Relaxed structures: amorphous Sn58Ga25In17 oxide

A learned potential made each cell by melting and quenching, and DFT then relaxed it at 0 K.

A cell of the glass, with its volume free (Ga9In7O66Sn21), relaxed in r2SCAN+rVV10:
103
Lattice="10.9 0 0 0 10.9 0 0 0 10.9" pbc="T T T"
O 4.551 4.659 0.047
O 10.098 6.174 0.149
O 0.616 8.838 0.069
Sn 4.087 0.071 0.199
O 1.779 3.274 0.355
O 2.342 6.658 0.394
In 8.498 4.875 0.595
O 8.319 8.302 0.637
Sn 0.907 5.127 0.695
O 0.223 0.96 1.111
O 3.272 9.346 1.124
O 5.73 10.269 1.223
Ga 6.954 2.012 1.253
In 3.669 3.153 1.338
O 5.72 7.287 1.408
O 10.269 4.207 1.653
Sn 1.72 8.11 1.693
Ga 10.251 2.397 1.936
O 3.407 1.103 2.099
O 8.462 2.131 2.431
O 7.595 5.311 2.445
O 0.863 6.373 2.433
Sn 4.833 8.784 2.404
O 5.63 2.747 2.49
In 7.681 7.412 2.456
O 2.829 4.441 2.679
In 1.351 0.442 2.878
O 3.29 7.611 2.979
O 0.932 9.3 3.053
O 0.635 2.326 3.341
Ga 4.844 1.115 3.392
Ga 3.558 5.918 3.52
O 9.431 7.767 3.492
O 6.466 8.599 3.668
O 9.824 10.888 3.696
O 6.61 0.645 3.794
In 6.458 4.24 3.917
Ga 10.588 6.386 3.863
O 4.382 10.103 3.89
In 1.498 3.899 4.331
O 5.282 5.943 4.269
Sn 8.503 1.277 4.423
O 10.423 4.682 4.502
Sn 10.422 9.25 4.684
Ga 6.407 9.999 4.869
O 3.941 1.393 4.964
O 7.83 3.11 5.015
O 1.536 10.892 5.008
O 2.712 5.535 5.11
O 0.413 7.451 5.306
O 4.924 3.834 5.711
Sn 3.339 10.286 5.662
O 7.935 10.659 5.729
O 10.033 2.038 5.942
O 1.959 3.001 6.181
Sn 9.337 3.926 6.183
O 9.048 8.375 6.201
Sn 4.457 5.733 6.277
O 8.404 5.71 6.283
O 3.631 8.435 6.401
O 10.593 10.286 6.549
O 5.348 10.373 6.465
Sn 3.944 2.362 6.688
Sn 0.784 1.087 6.846
Sn 10.224 6.932 6.994
O 5.87 7.018 7.044
O 10.889 5.023 7.066
O 2.808 0.631 7.246
Sn 8.805 9.914 7.468
O 2.921 5.874 7.651
Sn 1.656 4.246 7.886
Ga 6.148 0.261 8.009
O 5.533 1.985 7.987
Sn 4.865 8.601 8.023
O 7.978 0.836 8.06
O 8.378 3.789 8.088
O 5.63 4.76 8.124
Sn 7.346 5.766 8.076
O 0.622 2.6 8.342
O 6.888 9.287 8.283
O 3.348 3.241 8.462
O 8.893 6.959 8.551
O 0.443 7.727 8.558
O 0.284 0.262 8.843
O 2.784 8.915 8.909
Sn 2.363 6.992 9.267
Sn 8.358 2.238 9.399
O 9.171 9.636 9.422
O 5.069 10.326 9.408
Sn 5.129 3.403 9.464
O 4.511 7.239 9.51
O 1.266 5.261 9.55
Ga 1.38 9.878 9.552
Sn 0.774 1.783 10.224
O 7.138 5.948 10.152
Sn 9.832 7.905 10.154
O 2.346 0.474 10.284
O 9.875 2.738 10.499
In 7.233 9.75 10.536
O 7.14 3.344 10.697
O 7.579 0.877 10.798
Ga 5.434 6.294 10.798
O 4.857 1.954 10.879

A cell of the glass, with its volume free (Ga9In5O63Sn21), relaxed in r2SCAN+rVV10:
98
Lattice="10.7856 0 0 0 10.7856 0 0 0 10.7856" pbc="T T T"
O 2.631 2.42 0.252
O 9.443 6.207 0.336
O 6.197 3.922 0.428
O 4.95 0.865 0.581
O 7.865 1.403 0.557
O 0.346 3.53 0.804
O 3.689 4.726 0.772
Sn 6.254 5.892 0.787
O 3.636 9.139 0.941
Sn 4.484 2.832 0.958
O 1.592 6.275 0.953
Sn 0.059 7.492 0.983
O 0.604 9.441 1.14
In 9.364 4.408 1.365
In 1.073 1.647 1.505
In 3.486 6.887 1.478
O 7.282 7.39 1.631
Ga 7.091 9.217 1.652
O 8.517 10.021 2.395
Sn 8.333 1.241 2.474
O 5.192 5.979 2.52
O 2.441 0.49 2.721
O 10.305 0.978 2.72
O 8.306 3.239 2.718
O 10.052 7.882 2.746
Sn 3.774 9.786 2.808
Ga 10.41 9.825 2.766
O 4.641 2.734 2.889
O 5.734 9.15 2.978
O 10.438 5.21 3.053
O 2.971 8.006 3.235
O 1.566 2.777 3.525
O 7.823 5.726 3.479
Sn 6.395 7.181 3.637
O 6.962 1.218 3.861
O 2.989 5.235 3.891
Ga 4.384 4.004 4.145
Sn 1.092 4.552 4.249
O 0.601 9.58 4.288
Sn 9.672 6.817 4.396
Sn 7.838 4 4.538
O 7.938 8.134 4.487
Sn 2.534 1.359 4.611
O 4.151 10.781 4.565
O 0.918 6.491 4.938
Ga 5.957 0.296 4.994
Sn 2.841 7.089 5.038
O 5.933 4.464 5.12
O 4.953 7.148 5.061
O 8.997 2.581 5.492
O 3.732 2.782 5.5
O 9.297 5.107 5.469
O 1.148 0.874 5.948
Sn 0.085 9.823 6.134
O 9.849 8.007 6.205
O 2.61 8.722 6.221
O 6.074 9.613 6.186
O 8.806 10.45 6.205
O 0.967 4.002 6.252
O 6.238 1.524 6.433
O 3.362 5.671 6.501
Sn 7.859 8.539 6.483
Sn 5.404 5.97 6.718
O 7.27 6.587 6.692
Sn 8.219 1.44 6.981
Sn 9.86 4.003 7.072
Sn 4.225 9.468 7.135
O 3.596 0.598 7.156
Sn 4.637 2.356 7.4
Ga 2.27 4.581 7.503
O 7.905 3.486 7.55
O 4.866 7.637 7.807
O 5.323 4.342 7.944
In 1.529 1.215 8.042
O 10.267 2.257 8.09
O 0.242 10.26 8.054
O 2.825 2.915 8.171
O 10.069 5.58 8.19
O 7.966 8.415 8.539
O 8.039 0.827 8.871
O 4.915 10.007 9.016
O 1.79 5.332 9.063
O 5.714 2.165 9.209
Sn 6.917 3.884 9.243
Sn 9.071 6.85 9.19
In 6.019 8.212 9.439
O 2.181 10.65 9.645
O 7.182 5.948 9.669
Ga 9.296 1.848 9.891
O 10.495 8.186 9.867
Ga 0.433 9.959 9.972
Ga 6.57 0.668 10.163
O 8.72 3.608 10.186
Ga 3.779 10.457 10.447
O 10.692 0.894 10.564
Sn 1.906 4.409 10.744
O 4.899 7.005 10.695
O 6.788 9.673 10.738

A cell of the glass, with its volume free (Ga9In7O66Sn21), relaxed in r2SCAN+rVV10:
103
Lattice="11.01 0 0 0 11.01 0 0 0 11.01" pbc="T T T"
In 4.016 3.125 0.031
Ga 0.676 4.993 0.22
O 7.894 8.675 0.153
Ga 3.519 6.322 0.358
O 2.574 4.675 0.459
O 0.942 10.099 0.518
O 2.638 7.91 0.587
O 5.512 9.772 0.589
O 2.614 1.717 0.762
O 8.543 2.952 0.936
O 9.24 0.029 1.206
Sn 3.729 9.386 1.277
Sn 7.305 10.393 1.256
Sn 10.207 1.904 1.358
Sn 8.126 7.078 1.44
O 0.463 3.49 1.561
O 4.764 6.51 1.586
O 6.997 5.376 1.675
O 9.984 7.9 1.833
O 1.05 5.858 2.02
O 4.198 3.593 2.077
Sn 10.63 9.843 2.096
Ga 2.145 1.02 2.361
O 0.345 0.733 2.558
Sn 2.161 4.109 2.571
O 7.207 8.581 2.594
O 6.878 0.605 2.743
In 8.13 4.001 2.705
O 3.019 10.522 2.778
Sn 5.249 5.161 2.903
O 9.032 5.927 3.15
O 4.14 8.389 3.109
O 0.941 8.679 3.119
Sn 11.005 6.806 3.409
O 9.405 2.604 3.532
O 2.325 2.3 3.667
O 9.491 10.136 3.818
O 6.359 3.765 3.944
O 3.324 5.164 3.885
Sn 5.89 8.46 4.113
In 8.209 0.806 4.245
O 6.187 6.454 4.265
Sn 2.535 8.935 4.259
O 0.499 4.664 4.575
Ga 8.115 6.522 4.851
O 1.533 7.092 4.971
O 9.879 7.376 5.04
O 5.724 10.177 5.061
Sn 10.026 3.475 5.447
Ga 9.194 9.25 5.403
Sn 1.88 1.471 5.468
O 7.527 8.212 5.545
O 1.769 10.425 5.452
Sn 2.371 5.254 5.635
O 10.992 1.757 5.706
Ga 6.779 3.753 5.744
O 8.342 4.88 5.661
O 8.067 2.377 5.786
O 3.692 8.583 5.809
O 8.22 10.751 6.141
O 2.636 3.271 6.187
O 10.518 9.277 6.702
O 3.369 0.837 6.762
In 0.178 7.314 6.815
O 3.869 5.841 6.933
Sn 6.424 9.896 6.895
O 5.595 3.566 7.175
Sn 2.93 9.782 7.229
O 1.171 5.518 7.255
O 10.075 3.715 7.48
In 8.095 1.461 7.667
Sn 3.599 2.536 7.826
O 6.252 0.66 7.875
O 9.603 6.722 8.062
O 1.961 8.077 8.093
O 4.723 9.558 8.094
Ga 10.608 10.341 8.172
O 9.973 1.009 8.257
O 7.211 5.845 8.441
O 7.462 9.206 8.43
Sn 2.634 6.149 8.506
O 1.444 10.506 8.555
Sn 5.471 5.008 8.693
O 1.713 2.193 8.751
Ga 10.9 2.592 8.883
Sn 9.039 4.943 8.857
O 3.564 4.194 8.985
O 8.136 3.084 9.064
Sn 8.583 7.946 9.384
O 4.156 1.629 9.528
O 10.266 9.06 9.485
O 4.313 6.504 9.65
In 5.296 10.855 9.688
O 10.582 4.177 9.964
O 1.241 6.377 10.014
Sn 1.82 0.676 10.228
In 1.186 8.515 10.173
O 5.877 3.837 10.395
O 3.288 10.298 10.478
O 11.007 1.546 10.562
Ga 7.279 2.617 10.625
O 8.844 6.293 10.609
O 6.877 0.828 10.758

A cell of the glass, with its volume free (Ga9In7O66Sn21), relaxed in r2SCAN+rVV10:
103
Lattice="10.9194 0 0 0 10.9194 0 0 0 10.9194" pbc="T T T"
Sn 7.5 8.295 0.116
O 4.356 9.25 0.135
O 3.173 6.703 0.305
Sn 7.177 0.629 0.378
O 3.267 3.884 0.554
O 8.779 4.574 0.594
Sn 1.337 6.192 0.937
O 5.925 7.213 0.867
O 0.815 8.138 0.982
O 5.655 1.76 1.101
O 0.503 2.635 1.206
In 4.642 5.411 1.158
O 8.946 7.517 1.193
Sn 9.489 2.787 1.296
O 6.727 9.773 1.386
O 2.83 1.111 1.707
Ga 2.246 3.007 1.852
Sn 5.09 8.69 1.947
O 8.442 1.13 1.998
Ga 8.673 5.653 2.113
O 10.542 10.19 2.084
O 1.773 4.915 2.47
O 10.522 6.13 2.483
Sn 10.391 8.178 2.467
O 5.934 4.482 2.568
O 3.246 9.325 2.588
Sn 5.545 2.526 2.902
O 8.999 3.911 2.911
O 4.355 6.702 3.109
O 3.649 3.121 3.299
O 7.607 6.563 3.256
Sn 9.302 0.025 3.524
Sn 3.05 0.227 3.491
O 4.968 0.7 3.753
O 1.348 7.565 3.807
O 5.444 8.829 3.935
O 9.098 8.848 3.884
Sn 6.024 5.848 4.106
O 10.017 1.758 4.216
Sn 0.708 5.623 4.198
Sn 3.264 8.057 4.234
O 6.995 2.325 4.317
O 1.938 1.525 4.5
Ga 8.85 3.196 4.596
O 7.623 10.786 4.625
O 10.145 6.77 5.127
O 2.856 9.856 5.126
O 10.685 10.371 5.084
O 10.601 4.199 5.237
Sn 7.031 8.989 5.195
Ga 6.098 0.886 5.285
O 2.355 5.121 5.347
In 3.193 3.124 5.374
O 7.702 4.457 5.421
Ga 10.355 8.587 5.54
O 4.954 4.963 5.557
O 6.621 7.125 5.663
Sn 0.444 1.205 5.815
O 5.006 2.209 6.113
O 3.518 7.627 6.195
In 8.452 6.237 6.291
O 5.911 10.265 6.418
O 8.697 8.572 6.607
O 9.871 2.238 6.751
O 1.601 2.707 6.834
Sn 6.212 3.764 6.776
O 0.803 8.281 6.772
Sn 3.525 5.815 7.031
Sn 2.57 9.334 7.126
Sn 0.203 4.085 7.217
O 1.491 0.122 7.274
O 7.079 5.355 7.737
O 9.981 5.892 7.733
O 4.335 4.138 7.804
O 8.029 0.229 7.901
O 1.679 5.47 7.873
O 7.17 2.656 8.052
Ga 5.797 10.351 8.307
O 4.03 9.776 8.411
Sn 0.57 7.107 8.471
Sn 8.708 9.445 8.468
Sn 8.956 1.903 8.565
O 4.569 6.806 8.659
O 2.193 8.14 8.843
O 10.165 3.556 8.936
Ga 1.443 0.904 8.974
O 6.822 8.907 9.029
Ga 6.171 6.015 9.171
O 10.271 8.542 9.242
O 10.529 0.734 9.272
O 3.041 1.744 9.43
In 4.266 3.321 9.725
In 9.225 5.266 9.682
O 5.744 0.548 9.812
O 7.785 6.74 9.783
Ga 3.7 8.008 9.859
O 0.287 5.961 10.189
O 1.804 10.519 10.255
O 5.677 4.685 10.359
O 8.418 2.053 10.553
O 8.632 10.035 10.58
In 3.719 0.302 10.832
In 10.872 9.985 10.871

A cell of the glass, with its volume free (Ga10In6O66Sn21), relaxed in r2SCAN+rVV10:
103
Lattice="10.7244 0 0 0 10.7244 0 0 0 10.7244" pbc="T T T"
Sn 1.192 8.068 0.011
O 4.7 7.375 0.089
O 5.779 4.816 0.156
O 10.245 6.919 0.237
Ga 7.764 8.897 0.163
Sn 2.607 2.199 0.265
O 2.128 6.269 0.285
O 6.092 9.698 0.312
O 0.202 9.818 0.443
Ga 0.713 5.152 0.544
In 4.031 9.432 0.474
O 9.854 1.774 0.628
O 6.987 1.941 0.911
O 7.624 7.251 1.198
O 1.332 3.515 1.256
O 4.307 2.531 1.453
Sn 5.748 6.577 1.55
O 2.29 8.824 1.604
O 9.93 4.817 1.652
O 8.469 9.734 1.667
O 2.233 1.097 1.911
Sn 5.94 3.584 1.862
Sn 8.505 1.028 1.971
Ga 1.145 10.323 2.049
O 4.401 5.159 2.204
Sn 8.763 6.239 2.542
O 6.97 5.18 2.603
O 4.358 10.225 2.584
O 10.258 0.19 2.957
O 5.005 7.739 3.007
Sn 4.026 1.415 3.09
Sn 10.702 3.622 3.087
O 10.213 7.669 3.051
O 8.841 2.659 3.19
O 5.988 2.407 3.517
O 1.199 5.16 3.486
Ga 3.252 8.937 3.503
Sn 8.917 9.25 3.626
O 7.749 0.278 3.781
Sn 3.192 5.362 3.751
O 2.41 7.274 3.81
O 7.718 7.65 3.882
O 1.761 10.084 3.876
O 3.363 3.357 3.984
O 9.383 5.13 4.146
O 0.817 2.421 4.416
Ga 0.612 6.751 4.379
Sn 0.375 0.496 4.822
Sn 7.593 2.133 4.806
Sn 5.876 7.72 4.774
O 3.966 0.9 5.013
O 4.551 6.005 5.282
O 4.052 8.79 5.312
O 10.048 9.596 5.296
O 7.243 4.025 5.749
In 2.77 2.53 5.779
O 10.007 7.05 5.779
O 6.48 9.305 5.839
O 9.324 1.468 5.912
O 1.789 6.132 5.921
Sn 8.684 5.489 6.031
O 6.88 6.646 6.27
O 6.696 1.282 6.367
Ga 5.594 4.829 6.372
Sn 5.134 10.711 6.388
O 1.36 0.978 6.504
O 4.524 3.348 6.639
O 10.263 4.412 6.649
Sn 3.177 7.469 6.68
O 1.726 8.857 6.904
Sn 10.431 8.569 7.078
In 10.713 2.46 7.23
O 1.837 3.454 7.413
O 8.504 9.018 7.351
In 8.277 0.377 7.593
O 3.818 0.927 7.649
Sn 1.053 5.3 7.677
O 4.757 8.03 7.786
Sn 6.718 8.235 7.778
O 8.284 5.394 8.083
O 5.441 5.234 8.229
Ga 4.331 2.647 8.324
O 2.73 6.234 8.264
O 6.216 10.312 8.257
O 10.585 10.25 8.298
In 2.065 10.575 8.276
O 10.69 6.999 8.396
O 9.342 2.05 8.721
O 6.152 2.477 8.982
Sn 6.893 4.37 9.224
O 0.192 4.504 9.536
Ga 9.209 6.338 9.478
O 7.726 7.626 9.452
O 2.543 9.031 9.625
O 1.297 1.328 9.668
O 3.44 3.529 9.687
In 3.894 5.675 9.865
O 8.275 10.638 9.877
Ga 10.239 0.399 9.984
Sn 6.196 0.719 10.09
Ga 9.68 3.206 10.176
O 4.135 0.722 10.308
O 8.412 4.521 10.455
